Relaxed structures from a DFT study of the reaction Si2H6(g) + H* → SiH3* + SiH4(g) (exchange with a surface group; the molecule's Si atom gives one of its own H atoms to the leaving group, and takes the surface's) at a surface Si atom that is rebonded to a step on H-covered Si(001)-2×1 with rebonded SB steps

They can include metastable forms and reference structures, such as a clean host or a free molecule. Learned potentials proposed many of the starting structures, and made any amorphous part.

A slab (H98Si206), relaxed in r2SCAN+rVV10 with the first 128 atoms held:
304
Lattice="15.3748 0 0 0 30.7495 0 0 0 25" pbc="T T F"
H 1.922 0.789 6
H 5.766 0.789 6
H 9.609 0.789 6
H 13.453 0.789 6
H 1.922 3.055 6
H 5.766 3.055 6
H 9.609 3.055 6
H 13.453 3.055 6
H 1.922 4.633 6
H 5.766 4.633 6
H 9.609 4.633 6
H 13.453 4.633 6
H 1.922 6.899 6
H 5.766 6.899 6
H 9.609 6.899 6
H 13.453 6.899 6
H 1.922 8.476 6
H 5.766 8.476 6
H 9.609 8.476 6
H 13.453 8.476 6
H 1.922 10.742 6
H 5.766 10.742 6
H 9.609 10.742 6
H 13.453 10.742 6
H 1.922 12.32 6
H 5.766 12.32 6
H 9.609 12.32 6
H 13.453 12.32 6
H 1.922 14.586 6
H 5.766 14.586 6
H 9.609 14.586 6
H 13.453 14.586 6
H 1.922 16.164 6
H 5.766 16.164 6
H 9.609 16.164 6
H 13.453 16.164 6
H 1.922 18.43 6
H 5.766 18.43 6
H 9.609 18.43 6
H 13.453 18.43 6
H 1.922 20.007 6
H 5.766 20.007 6
H 9.609 20.007 6
H 13.453 20.007 6
H 1.922 22.273 6
H 5.766 22.273 6
H 9.609 22.273 6
H 13.453 22.273 6
H 1.922 23.851 6
H 5.766 23.851 6
H 9.609 23.851 6
H 13.453 23.851 6
H 1.922 26.117 6
H 5.766 26.117 6
H 9.609 26.117 6
H 13.453 26.117 6
H 1.922 27.695 6
H 5.766 27.695 6
H 9.609 27.695 6
H 13.453 27.695 6
H 1.922 29.961 6
H 5.766 29.961 6
H 9.609 29.961 6
H 13.453 29.961 6
Si 1.922 1.922 6.968
Si 5.766 1.922 6.968
Si 9.609 1.922 6.968
Si 13.453 1.922 6.968
Si 1.922 5.766 6.968
Si 5.766 5.766 6.968
Si 9.609 5.766 6.968
Si 13.453 5.766 6.968
Si 1.922 9.609 6.968
Si 5.766 9.609 6.968
Si 9.609 9.609 6.968
Si 13.453 9.609 6.968
Si 1.922 13.453 6.968
Si 5.766 13.453 6.968
Si 9.609 13.453 6.968
Si 13.453 13.453 6.968
Si 1.922 17.297 6.968
Si 5.766 17.297 6.968
Si 9.609 17.297 6.968
Si 13.453 17.297 6.968
Si 1.922 21.14 6.968
Si 5.766 21.14 6.968
Si 9.609 21.14 6.968
Si 13.453 21.14 6.968
Si 1.922 24.984 6.968
Si 5.766 24.984 6.968
Si 9.609 24.984 6.968
Si 13.453 24.984 6.968
Si 1.922 28.828 6.968
Si 5.766 28.828 6.968
Si 9.609 28.828 6.968
Si 13.453 28.828 6.968
Si 0 1.922 8.327
Si 3.844 1.922 8.327
Si 7.687 1.922 8.327
Si 11.531 1.922 8.327
Si 0 5.766 8.327
Si 3.844 5.766 8.327
Si 7.687 5.766 8.327
Si 11.531 5.766 8.327
Si 0 9.609 8.327
Si 3.844 9.609 8.327
Si 7.687 9.609 8.327
Si 11.531 9.609 8.327
Si 0 13.453 8.327
Si 3.844 13.453 8.327
Si 7.687 13.453 8.327
Si 11.531 13.453 8.327
Si 0 17.297 8.327
Si 3.844 17.297 8.327
Si 7.687 17.297 8.327
Si 11.531 17.297 8.327
Si 0 21.14 8.327
Si 3.844 21.14 8.327
Si 7.687 21.14 8.327
Si 11.531 21.14 8.327
Si 0 24.984 8.327
Si 3.844 24.984 8.327
Si 7.687 24.984 8.327
Si 11.531 24.984 8.327
Si 0 28.828 8.327
Si 3.844 28.828 8.327
Si 7.687 28.828 8.327
Si 11.531 28.828 8.327
Si 0 3.844 9.63
Si 3.843 3.844 9.63
Si 7.687 3.844 9.63
Si 11.531 3.844 9.631
Si 3.863 11.526 9.616
Si 7.667 11.527 9.615
Si 11.551 11.527 9.616
Si 15.356 11.527 9.615
Si 3.863 26.91 9.616
Si 7.668 26.911 9.615
Si 11.551 26.91 9.615
Si 15.355 26.91 9.615
Si 3.869 15.38 9.669
Si 7.661 15.381 9.668
Si 11.556 15.381 9.668
Si 15.351 15.381 9.668
Si 3.877 19.218 9.711
Si 7.654 19.219 9.71
Si 11.564 19.219 9.711
Si 15.342 19.219 9.711
Si 3.869 23.056 9.669
Si 7.662 23.057 9.669
Si 11.556 23.057 9.669
Si 15.35 23.056 9.669
Si 3.846 7.718 9.795
Si 7.687 7.718 9.797
Si 11.533 7.718 9.796
Si 15.371 7.718 9.797
Si -0.001 30.718 9.793
Si 3.846 30.719 9.794
Si 7.684 30.718 9.793
Si 11.533 30.718 9.794
Si 1.922 3.843 10.944
Si 5.766 3.843 10.944
Si 9.608 3.844 10.945
Si 13.454 3.844 10.945
Si 1.922 11.497 10.869
Si 9.608 11.498 10.869
Si 1.922 26.94 10.869
Si 9.609 26.939 10.869
Si 5.766 11.58 10.958
Si 13.454 11.581 10.957
Si 1.922 15.381 10.953
Si 9.608 15.384 10.95
Si 1.922 19.218 11.006
Si 9.609 19.22 11.005
Si 1.922 23.056 10.953
Si 9.609 23.056 10.953
Si 5.766 26.857 10.958
Si 13.453 26.856 10.957
Si 5.765 15.428 11.073
Si 13.454 15.431 11.07
Si 5.765 23.009 11.073
Si 13.453 23.009 11.073
Si 1.921 7.757 11.235
Si 5.766 7.777 11.246
Si 9.611 7.758 11.239
Si 13.451 7.778 11.25
Si 5.765 19.219 11.174
Si 13.453 19.219 11.174
Si 1.922 30.678 11.234
Si 5.765 30.658 11.244
Si 9.607 30.675 11.23
Si 13.455 30.655 11.241
Si 1.922 13.394 12.161
Si 9.606 13.398 12.156
Si 1.922 25.043 12.161
Si 9.609 25.043 12.161
Si 5.765 13.471 12.338
Si 13.456 13.474 12.333
Si 1.922 17.269 12.304
Si 9.609 17.271 12.303
Si 1.922 21.168 12.304
Si 9.609 21.169 12.304
Si 5.766 24.966 12.338
Si 13.453 24.966 12.338
Si 1.922 2.009 12.428
Si 5.765 2.002 12.425
Si 9.605 2.003 12.422
Si 13.457 1.997 12.42
Si 1.921 5.677 12.429
Si 5.766 5.683 12.427
Si 9.607 5.676 12.436
Si 13.455 5.683 12.433
Si 1.921 9.849 12.527
Si 9.608 9.851 12.528
Si 1.922 28.588 12.525
Si 9.609 28.587 12.525
Si 5.766 9.88 12.56
Si 13.454 9.882 12.561
Si 5.765 17.273 12.556
Si 13.453 17.274 12.555
Si 5.765 21.165 12.556
Si 13.453 21.165 12.556
Si 5.765 28.557 12.559
Si 13.453 28.556 12.559
Si -0.001 2.635 13.641
Si 3.845 2.637 13.641
Si 7.685 2.634 13.641
Si 11.533 2.616 13.631
Si 0 5.046 13.646
Si 3.845 5.048 13.642
Si 7.684 5.045 13.646
Si 11.533 5.02 13.629
Si 0.063 13.135 13.567
Si 3.781 13.134 13.567
Si 7.75 13.135 13.566
Si 11.469 13.147 13.558
Si 0.063 25.303 13.567
Si 3.781 25.303 13.567
Si 7.75 25.303 13.567
Si 11.469 25.303 13.567
Si 0.023 10.636 13.739
Si 3.82 10.635 13.737
Si 7.711 10.637 13.739
Si 11.507 10.658 13.722
Si 0.024 27.802 13.736
Si 3.82 27.802 13.736
Si 7.711 27.802 13.736
Si 11.507 27.802 13.735
Si 0.116 17.181 13.804
Si 3.728 17.181 13.804
Si 7.803 17.182 13.803
Si 11.415 17.183 13.803
Si 0.116 21.257 13.804
Si 3.728 21.256 13.804
Si 7.803 21.257 13.803
Si 11.415 21.257 13.803
H 9.828 7.809 14.891
H 13.224 7.819 14.912
Si 0.712 15.068 14.9
Si 3.132 15.068 14.9
Si 8.399 15.069 14.9
Si 10.819 15.072 14.899
Si 0.712 23.37 14.9
Si 3.132 23.37 14.9
Si 8.399 23.37 14.9
Si 10.819 23.37 14.9
H -0.002 2.106 15.038
H 3.845 2.111 15.039
H 7.687 2.105 15.038
H 11.532 2.097 15.031
H 11.534 5.502 15.044
H 0.005 5.569 15.045
H 3.845 5.574 15.039
H 7.679 5.568 15.045
Si 0.715 19.219 14.98
Si 3.129 19.219 14.98
Si 8.402 19.22 14.98
Si 10.816 19.22 14.98
H 0.039 10.145 15.148
H 3.804 10.144 15.147
H 7.726 10.148 15.149
H 11.492 10.193 15.143
H 0.039 28.293 15.146
H 3.804 28.293 15.146
H 7.727 28.293 15.146
H 11.492 28.294 15.145
Si 10.343 7.782 16.288
Si 12.691 7.802 16.303
H 0.227 15.068 16.313
H 3.617 15.068 16.313
H 7.915 15.069 16.313
H 11.307 15.068 16.311
H 0.227 23.369 16.313
H 3.617 23.369 16.313
H 7.914 23.37 16.313
H 11.304 23.37 16.313
H 0.221 19.219 16.39
H 3.623 19.218 16.39
H 7.908 19.219 16.39
H 11.31 19.219 16.39
H 9.822 6.556 16.945
H 13.222 6.592 16.982
H 9.801 8.968 17.001
H 13.204 9.005 17.007

A slab (H98Si206), relaxed in r2SCAN+rVV10 with the first 128 atoms held:
304
Lattice="15.3748 0 0 0 30.7495 0 0 0 25" pbc="T T F"
H 1.922 0.789 6
H 5.766 0.789 6
H 9.609 0.789 6
H 13.453 0.789 6
H 1.922 3.055 6
H 5.766 3.055 6
H 9.609 3.055 6
H 13.453 3.055 6
H 1.922 4.633 6
H 5.766 4.633 6
H 9.609 4.633 6
H 13.453 4.633 6
H 1.922 6.899 6
H 5.766 6.899 6
H 9.609 6.899 6
H 13.453 6.899 6
H 1.922 8.476 6
H 5.766 8.476 6
H 9.609 8.476 6
H 13.453 8.476 6
H 1.922 10.742 6
H 5.766 10.742 6
H 9.609 10.742 6
H 13.453 10.742 6
H 1.922 12.32 6
H 5.766 12.32 6
H 9.609 12.32 6
H 13.453 12.32 6
H 1.922 14.586 6
H 5.766 14.586 6
H 9.609 14.586 6
H 13.453 14.586 6
H 1.922 16.164 6
H 5.766 16.164 6
H 9.609 16.164 6
H 13.453 16.164 6
H 1.922 18.43 6
H 5.766 18.43 6
H 9.609 18.43 6
H 13.453 18.43 6
H 1.922 20.007 6
H 5.766 20.007 6
H 9.609 20.007 6
H 13.453 20.007 6
H 1.922 22.273 6
H 5.766 22.273 6
H 9.609 22.273 6
H 13.453 22.273 6
H 1.922 23.851 6
H 5.766 23.851 6
H 9.609 23.851 6
H 13.453 23.851 6
H 1.922 26.117 6
H 5.766 26.117 6
H 9.609 26.117 6
H 13.453 26.117 6
H 1.922 27.695 6
H 5.766 27.695 6
H 9.609 27.695 6
H 13.453 27.695 6
H 1.922 29.961 6
H 5.766 29.961 6
H 9.609 29.961 6
H 13.453 29.961 6
Si 1.922 1.922 6.968
Si 5.766 1.922 6.968
Si 9.609 1.922 6.968
Si 13.453 1.922 6.968
Si 1.922 5.766 6.968
Si 5.766 5.766 6.968
Si 9.609 5.766 6.968
Si 13.453 5.766 6.968
Si 1.922 9.609 6.968
Si 5.766 9.609 6.968
Si 9.609 9.609 6.968
Si 13.453 9.609 6.968
Si 1.922 13.453 6.968
Si 5.766 13.453 6.968
Si 9.609 13.453 6.968
Si 13.453 13.453 6.968
Si 1.922 17.297 6.968
Si 5.766 17.297 6.968
Si 9.609 17.297 6.968
Si 13.453 17.297 6.968
Si 1.922 21.14 6.968
Si 5.766 21.14 6.968
Si 9.609 21.14 6.968
Si 13.453 21.14 6.968
Si 1.922 24.984 6.968
Si 5.766 24.984 6.968
Si 9.609 24.984 6.968
Si 13.453 24.984 6.968
Si 1.922 28.828 6.968
Si 5.766 28.828 6.968
Si 9.609 28.828 6.968
Si 13.453 28.828 6.968
Si 0 1.922 8.327
Si 3.844 1.922 8.327
Si 7.687 1.922 8.327
Si 11.531 1.922 8.327
Si 0 5.766 8.327
Si 3.844 5.766 8.327
Si 7.687 5.766 8.327
Si 11.531 5.766 8.327
Si 0 9.609 8.327
Si 3.844 9.609 8.327
Si 7.687 9.609 8.327
Si 11.531 9.609 8.327
Si 0 13.453 8.327
Si 3.844 13.453 8.327
Si 7.687 13.453 8.327
Si 11.531 13.453 8.327
Si 0 17.297 8.327
Si 3.844 17.297 8.327
Si 7.687 17.297 8.327
Si 11.531 17.297 8.327
Si 0 21.14 8.327
Si 3.844 21.14 8.327
Si 7.687 21.14 8.327
Si 11.531 21.14 8.327
Si 0 24.984 8.327
Si 3.844 24.984 8.327
Si 7.687 24.984 8.327
Si 11.531 24.984 8.327
Si 0 28.828 8.327
Si 3.844 28.828 8.327
Si 7.687 28.828 8.327
Si 11.531 28.828 8.327
Si 0 3.844 9.63
Si 3.844 3.844 9.63
Si 7.688 3.844 9.63
Si 11.53 3.844 9.63
Si 3.861 11.527 9.613
Si 7.67 11.526 9.617
Si 11.549 11.526 9.617
Si 15.357 11.527 9.613
Si 3.863 26.911 9.616
Si 7.668 26.911 9.616
Si 11.551 26.911 9.616
Si 15.355 26.911 9.616
Si 3.868 15.381 9.668
Si 7.663 15.38 9.669
Si 11.556 15.38 9.669
Si 15.35 15.381 9.668
Si 3.877 19.218 9.711
Si 7.655 19.218 9.711
Si 11.564 19.218 9.711
Si 15.341 19.218 9.711
Si 3.869 23.056 9.669
Si 7.662 23.056 9.669
Si 11.556 23.056 9.669
Si 15.35 23.056 9.669
Si -0.001 7.717 9.793
Si 3.845 7.717 9.793
Si 7.687 7.718 9.795
Si 11.532 7.718 9.795
Si 3.846 30.719 9.795
Si 7.686 30.719 9.795
Si 11.533 30.719 9.795
Si 15.373 30.719 9.795
Si 1.922 3.844 10.944
Si 5.766 3.844 10.945
Si 9.609 3.845 10.946
Si 13.453 3.844 10.945
Si 1.922 11.497 10.869
Si 9.61 11.492 10.876
Si 1.922 26.94 10.869
Si 9.609 26.94 10.869
Si 5.763 11.583 10.951
Si 13.455 11.582 10.952
Si 1.922 15.381 10.953
Si 9.609 15.379 10.954
Si 1.922 19.218 11.006
Si 9.609 19.216 11.007
Si 1.922 23.056 10.953
Si 9.609 23.055 10.953
Si 5.766 26.857 10.958
Si 13.453 26.857 10.958
Si 5.765 15.43 11.071
Si 13.454 15.43 11.072
Si 5.765 23.009 11.073
Si 13.453 23.009 11.073
Si 1.922 7.757 11.234
Si 5.764 7.776 11.241
Si 9.609 7.758 11.238
Si 13.454 7.776 11.241
Si 5.766 19.218 11.175
Si 13.452 19.218 11.175
Si 1.922 30.679 11.234
Si 5.766 30.659 11.245
Si 9.609 30.68 11.235
Si 13.453 30.659 11.245
Si 1.922 13.394 12.16
Si 9.609 13.392 12.164
Si 1.922 25.043 12.161
Si 9.609 25.043 12.161
Si 5.764 13.472 12.335
Si 13.455 13.472 12.335
Si 1.922 17.269 12.304
Si 9.609 17.267 12.306
Si 1.922 21.168 12.304
Si 9.609 21.167 12.304
Si 5.765 24.966 12.338
Si 13.453 24.966 12.338
Si 1.922 2.01 12.429
Si 5.766 2.004 12.427
Si 9.609 2.011 12.43
Si 13.453 2.004 12.427
Si 1.922 5.678 12.428
Si 5.766 5.684 12.427
Si 9.609 5.678 12.432
Si 13.453 5.684 12.427
Si 1.922 9.849 12.525
Si 9.61 9.845 12.54
Si 5.759 9.879 12.545
Si 13.458 9.878 12.547
Si 1.922 28.588 12.525
Si 9.609 28.588 12.525
Si 5.766 17.272 12.557
Si 13.452 17.272 12.557
Si 5.766 21.164 12.556
Si 13.453 21.164 12.556
Si 5.766 28.558 12.559
Si 13.453 28.557 12.559
Si -0.001 2.639 13.642
Si 3.845 2.639 13.642
Si 7.686 2.639 13.643
Si 11.533 2.64 13.643
Si -0.002 5.05 13.642
Si 3.845 5.05 13.641
Si 7.685 5.051 13.644
Si 11.533 5.051 13.644
Si 0.062 13.133 13.566
Si 3.781 13.133 13.566
Si 7.745 13.134 13.566
Si 11.473 13.134 13.565
Si 0.062 25.303 13.567
Si 3.781 25.303 13.567
Si 7.75 25.303 13.567
Si 11.469 25.303 13.567
Si 0.023 10.635 13.733
Si 3.821 10.635 13.733
Si 7.696 10.64 13.722
Si 11.523 10.639 13.727
Si 0.024 27.802 13.736
Si 3.82 27.802 13.736
Si 7.711 27.802 13.736
Si 11.507 27.801 13.736
Si 0.115 17.18 13.804
Si 3.728 17.18 13.804
Si 7.803 17.177 13.808
Si 11.415 17.177 13.807
Si 0.116 21.256 13.804
Si 3.728 21.256 13.804
Si 7.803 21.255 13.804
Si 11.415 21.255 13.804
Si 0.712 15.066 14.9
Si 3.132 15.066 14.9
Si 8.399 15.061 14.905
Si 10.82 15.062 14.904
Si 0.712 23.369 14.9
Si 3.132 23.369 14.9
Si 8.399 23.369 14.9
Si 10.819 23.369 14.9
H 0 2.113 15.04
H 3.844 2.113 15.039
H 7.686 2.112 15.04
H 11.532 2.113 15.04
H 0 5.576 15.039
H 3.844 5.576 15.039
H 7.685 5.577 15.042
H 11.533 5.578 15.042
Si 0.714 19.218 14.98
Si 3.129 19.218 14.98
Si 8.402 19.217 14.981
Si 10.817 19.217 14.981
H 0.033 10.141 15.142
H 3.812 10.141 15.142
H 7.665 10.149 15.13
H 11.555 10.153 15.137
H 0.039 28.293 15.146
H 3.804 28.293 15.146
H 7.727 28.293 15.146
H 11.492 28.293 15.146
H 9.509 8.376 15.81
H 9.735 11.972 16.161
H 0.227 15.066 16.313
H 3.617 15.066 16.313
H 7.915 15.056 16.319
H 11.305 15.058 16.317
H 0.227 23.369 16.313
H 3.617 23.369 16.313
H 7.914 23.369 16.313
H 11.304 23.369 16.313
H 0.221 19.218 16.39
H 3.622 19.218 16.39
H 7.909 19.219 16.391
H 11.31 19.218 16.391
Si 9.812 8.917 17.16
Si 9.285 11.195 17.349
H 11.254 8.704 17.442
H 7.822 11.395 17.502
H 9.021 8.154 18.161
H 9.965 11.754 18.547

A slab (H98Si206), relaxed in r2SCAN+rVV10 with the first 128 atoms held:
304
Lattice="15.3748 0 0 0 30.7495 0 0 0 25" pbc="T T F"
H 1.922 0.789 6
H 5.766 0.789 6
H 9.609 0.789 6
H 13.453 0.789 6
H 1.922 3.055 6
H 5.766 3.055 6
H 9.609 3.055 6
H 13.453 3.055 6
H 1.922 4.633 6
H 5.766 4.633 6
H 9.609 4.633 6
H 13.453 4.633 6
H 1.922 6.899 6
H 5.766 6.899 6
H 9.609 6.899 6
H 13.453 6.899 6
H 1.922 8.476 6
H 5.766 8.476 6
H 9.609 8.476 6
H 13.453 8.476 6
H 1.922 10.742 6
H 5.766 10.742 6
H 9.609 10.742 6
H 13.453 10.742 6
H 1.922 12.32 6
H 5.766 12.32 6
H 9.609 12.32 6
H 13.453 12.32 6
H 1.922 14.586 6
H 5.766 14.586 6
H 9.609 14.586 6
H 13.453 14.586 6
H 1.922 16.164 6
H 5.766 16.164 6
H 9.609 16.164 6
H 13.453 16.164 6
H 1.922 18.43 6
H 5.766 18.43 6
H 9.609 18.43 6
H 13.453 18.43 6
H 1.922 20.007 6
H 5.766 20.007 6
H 9.609 20.007 6
H 13.453 20.007 6
H 1.922 22.273 6
H 5.766 22.273 6
H 9.609 22.273 6
H 13.453 22.273 6
H 1.922 23.851 6
H 5.766 23.851 6
H 9.609 23.851 6
H 13.453 23.851 6
H 1.922 26.117 6
H 5.766 26.117 6
H 9.609 26.117 6
H 13.453 26.117 6
H 1.922 27.695 6
H 5.766 27.695 6
H 9.609 27.695 6
H 13.453 27.695 6
H 1.922 29.961 6
H 5.766 29.961 6
H 9.609 29.961 6
H 13.453 29.961 6
Si 1.922 1.922 6.968
Si 5.766 1.922 6.968
Si 9.609 1.922 6.968
Si 13.453 1.922 6.968
Si 1.922 5.766 6.968
Si 5.766 5.766 6.968
Si 9.609 5.766 6.968
Si 13.453 5.766 6.968
Si 1.922 9.609 6.968
Si 5.766 9.609 6.968
Si 9.609 9.609 6.968
Si 13.453 9.609 6.968
Si 1.922 13.453 6.968
Si 5.766 13.453 6.968
Si 9.609 13.453 6.968
Si 13.453 13.453 6.968
Si 1.922 17.297 6.968
Si 5.766 17.297 6.968
Si 9.609 17.297 6.968
Si 13.453 17.297 6.968
Si 1.922 21.14 6.968
Si 5.766 21.14 6.968
Si 9.609 21.14 6.968
Si 13.453 21.14 6.968
Si 1.922 24.984 6.968
Si 5.766 24.984 6.968
Si 9.609 24.984 6.968
Si 13.453 24.984 6.968
Si 1.922 28.828 6.968
Si 5.766 28.828 6.968
Si 9.609 28.828 6.968
Si 13.453 28.828 6.968
Si 0 1.922 8.327
Si 3.844 1.922 8.327
Si 7.687 1.922 8.327
Si 11.531 1.922 8.327
Si 0 5.766 8.327
Si 3.844 5.766 8.327
Si 7.687 5.766 8.327
Si 11.531 5.766 8.327
Si 0 9.609 8.327
Si 3.844 9.609 8.327
Si 7.687 9.609 8.327
Si 11.531 9.609 8.327
Si 0 13.453 8.327
Si 3.844 13.453 8.327
Si 7.687 13.453 8.327
Si 11.531 13.453 8.327
Si 0 17.297 8.327
Si 3.844 17.297 8.327
Si 7.687 17.297 8.327
Si 11.531 17.297 8.327
Si 0 21.14 8.327
Si 3.844 21.14 8.327
Si 7.687 21.14 8.327
Si 11.531 21.14 8.327
Si 0 24.984 8.327
Si 3.844 24.984 8.327
Si 7.687 24.984 8.327
Si 11.531 24.984 8.327
Si 0 28.828 8.327
Si 3.844 28.828 8.327
Si 7.687 28.828 8.327
Si 11.531 28.828 8.327
Si 0.002 3.843 9.628
Si 3.842 3.843 9.628
Si 7.689 3.844 9.63
Si 11.53 3.844 9.631
Si 3.863 11.526 9.616
Si 7.668 11.526 9.616
Si 11.55 11.526 9.616
Si 15.355 11.526 9.616
Si 3.863 26.911 9.616
Si 7.668 26.911 9.616
Si 11.551 26.911 9.616
Si 15.355 26.911 9.616
Si 3.868 15.38 9.669
Si 7.662 15.381 9.668
Si 11.556 15.381 9.669
Si 15.35 15.381 9.668
Si 3.877 19.218 9.711
Si 7.654 19.219 9.711
Si 11.564 19.219 9.711
Si 15.342 19.218 9.711
Si 3.869 23.057 9.669
Si 7.663 23.057 9.669
Si 11.556 23.057 9.669
Si 15.35 23.056 9.669
Si 3.845 7.718 9.794
Si 7.687 7.718 9.796
Si 11.532 7.718 9.796
Si 15.373 7.718 9.795
Si -0.001 30.719 9.794
Si 3.846 30.719 9.794
Si 7.685 30.719 9.794
Si 11.533 30.719 9.795
Si 1.922 3.844 10.944
Si 5.765 3.841 10.941
Si 9.609 3.847 10.949
Si 13.454 3.841 10.941
Si 1.922 11.497 10.869
Si 9.609 11.496 10.871
Si 1.922 26.94 10.869
Si 9.609 26.94 10.869
Si 5.766 11.58 10.957
Si 13.452 11.579 10.958
Si 1.922 15.381 10.953
Si 9.609 15.382 10.952
Si 1.922 19.218 11.006
Si 9.609 19.219 11.006
Si 1.922 23.056 10.953
Si 9.609 23.056 10.953
Si 5.766 26.857 10.958
Si 13.453 26.857 10.957
Si 5.765 15.428 11.073
Si 13.454 15.429 11.072
Si 5.766 23.009 11.073
Si 13.453 23.009 11.073
Si 1.922 7.758 11.235
Si 5.765 7.779 11.242
Si 9.61 7.759 11.24
Si 13.453 7.779 11.244
Si 5.766 19.219 11.174
Si 13.453 19.219 11.174
Si 1.922 30.679 11.234
Si 5.766 30.659 11.245
Si 9.608 30.679 11.234
Si 13.454 30.657 11.244
Si 1.922 13.394 12.161
Si 9.608 13.396 12.159
Si 1.922 25.043 12.161
Si 9.609 25.043 12.161
Si 5.765 13.471 12.338
Si 13.454 13.472 12.336
Si 1.922 17.269 12.304
Si 9.609 17.27 12.304
Si 1.922 21.168 12.304
Si 9.609 21.168 12.304
Si 5.766 24.967 12.338
Si 13.453 24.966 12.338
Si 1.922 2.009 12.428
Si 5.766 2.003 12.426
Si 9.607 2.009 12.429
Si 13.455 2 12.424
Si 1.922 5.678 12.429
Si 5.762 5.683 12.417
Si 9.611 5.681 12.439
Si 13.457 5.682 12.419
Si 1.921 9.849 12.526
Si 9.609 9.85 12.532
Si 1.922 28.588 12.525
Si 9.609 28.588 12.525
Si 5.766 9.88 12.559
Si 13.452 9.88 12.562
Si 5.765 17.273 12.556
Si 13.453 17.273 12.556
Si 5.766 21.165 12.556
Si 13.453 21.165 12.556
Si 5.766 28.557 12.559
Si 13.453 28.557 12.559
Si -0.001 2.637 13.641
Si 3.846 2.638 13.641
Si 7.685 2.638 13.644
Si 11.534 2.63 13.639
Si 3.847 5.049 13.64
Si 7.678 5.048 13.634
Si 11.542 5.037 13.632
Si 15.373 5.048 13.641
Si 0.062 13.134 13.567
Si 3.781 13.134 13.567
Si 7.749 13.135 13.567
Si 11.469 13.139 13.563
Si 0.062 25.303 13.567
Si 3.781 25.303 13.567
Si 7.75 25.303 13.567
Si 11.469 25.303 13.567
Si 0.023 10.635 13.737
Si 3.82 10.635 13.736
Si 7.709 10.637 13.738
Si 11.508 10.645 13.736
Si 0.024 27.802 13.736
Si 3.82 27.802 13.736
Si 7.711 27.802 13.736
Si 11.507 27.802 13.736
Si 0.115 17.181 13.804
Si 3.728 17.181 13.804
Si 7.803 17.181 13.804
Si 11.415 17.182 13.803
Si 0.116 21.256 13.804
Si 3.728 21.256 13.804
Si 7.803 21.257 13.803
Si 11.416 21.257 13.804
Si 0.711 15.068 14.9
Si 3.132 15.067 14.9
Si 8.399 15.068 14.901
Si 10.819 15.069 14.9
Si 0.712 23.369 14.9
Si 3.132 23.37 14.9
Si 8.399 23.37 14.9
Si 10.819 23.37 14.9
H -0.001 2.111 15.039
H 3.846 2.113 15.039
H 7.683 2.112 15.042
H 11.534 2.111 15.039
H 11.573 5.547 15.034
H 3.851 5.577 15.037
H 7.645 5.585 15.026
H 15.37 5.576 15.038
H 9.611 7.755 15
Si 0.715 19.219 14.98
Si 3.129 19.219 14.98
Si 8.402 19.219 14.98
Si 10.816 19.219 14.98
H 0.039 10.144 15.147
H 3.805 10.144 15.146
H 7.72 10.147 15.148
H 0.039 28.293 15.146
H 3.804 28.293 15.146
H 7.727 28.294 15.146
H 11.492 28.293 15.146
H 11.496 10.171 15.151
H 0.227 15.068 16.314
H 3.616 15.068 16.314
H 7.914 15.068 16.314
H 11.305 15.067 16.313
H 0.227 23.369 16.314
H 3.616 23.369 16.314
H 7.915 23.369 16.314
H 11.304 23.369 16.314
Si 10.065 7.686 16.417
H 11.548 7.73 16.44
H 0.221 19.219 16.39
H 3.623 19.219 16.39
H 7.908 19.219 16.39
H 11.31 19.219 16.39
H 9.642 4.522 16.704
H 9.547 8.882 17.132
Si 9.288 5.745 17.471
H 7.812 5.794 17.632
H 9.904 5.65 18.821
